Monoclinic LaBi2Sn3O6Br3 from first principles

LaBi2Sn3O6Br3 was modelled from LaPbO2Br (I4mm; itself a constructed crystal) by replacing Pb by Sn, then rearranging the La and Sn atoms into a pattern of space group Fmm2, then replacing 66.7% of the La by Bi in an ordered pattern.

The geometry is from HSE06 (VASP, 520 eV cutoff) under symmetry constraints. Values from r2SCAN (VASP) and the machine-learned potential MACE-MPA-0 follow a separate relaxation.

Computing times, on virtual CPUs of a shared AMD EPYC server
Method | k-points | One run
HSE06 (VASP) | 2×2×2 | 7.2 min on 16 CPUs
r2SCAN (VASP) | 5×5×5 | 7.5 min on 16 CPUs
MACE-MPA-0 | n/a | under 1 s on 1 CPU
One run is the wall time to compute the 15-atom cell from scratch, at fixed geometry with those k-points, plus any analysis of its bands, orbitals and charges, which differs between methods. Semilocal runs correct the energies, forces and stresses of HSE06 (VASP) for a coarse k-mesh, and a single run's time leaves them out.

Spin-orbit coupling is left out of the properties listed below, though the crystal holds Bi. The formation energy's elemental references include the Br2 molecule. The HSE06 k-mesh is coarse, which can put its gap about 0.1 eV off.

data_LaBi2Sn3O6Br3
_symmetry_space_group_name_H-M 'Cm'
_symmetry_Int_Tables_number 8
_cell_length_a 12.951
_cell_length_b 5.586
_cell_length_c 10.558
_cell_angle_alpha 90
_cell_angle_beta 127.38
_cell_angle_gamma 90
loop_
_atom_site_label
_atom_site_fract_x
_atom_site_fract_y
_atom_site_fract_z
O1 0.3203 0.2558 0.8298
O2 0.1704 0.2566 0.5
O3 0.4995 0.2488 0.1704
Br1 0.022 0 0.6785
Br2 0.3301 0 0.3242
Br3 0.6826 0 0.9993
La1 0.3073 0 0.0033
Bi1 0.6553 0 0.6613
Sn1 0.9952 0 0.3374
Sn2 0.9933 0 0.9953
Sn3 0.3386 0 0.6738
Bi2 0.6663 0 0.3265

At 0 K, MACE-MPA-0 finds no imaginary vibration in a supercell of 30 atoms. Its HSE06 energy of mixing from LaSnO2Br and BiSnO2Br in the Fmm2 structure is −9 meV/atom.

Property | HSE06 | r2SCAN | MACE-MPA-0
Band gap (eV) | 2.51 | 1.92 | n/a
Formation energy (eV/atom) | −1.594 | −1.743 | −1.726
Volume per atom (Å³) | 20.23 | 20.11 | 20.86
Bulk modulus (GPa) | n/a | n/a | 42

In HSE06 the gap is indirect.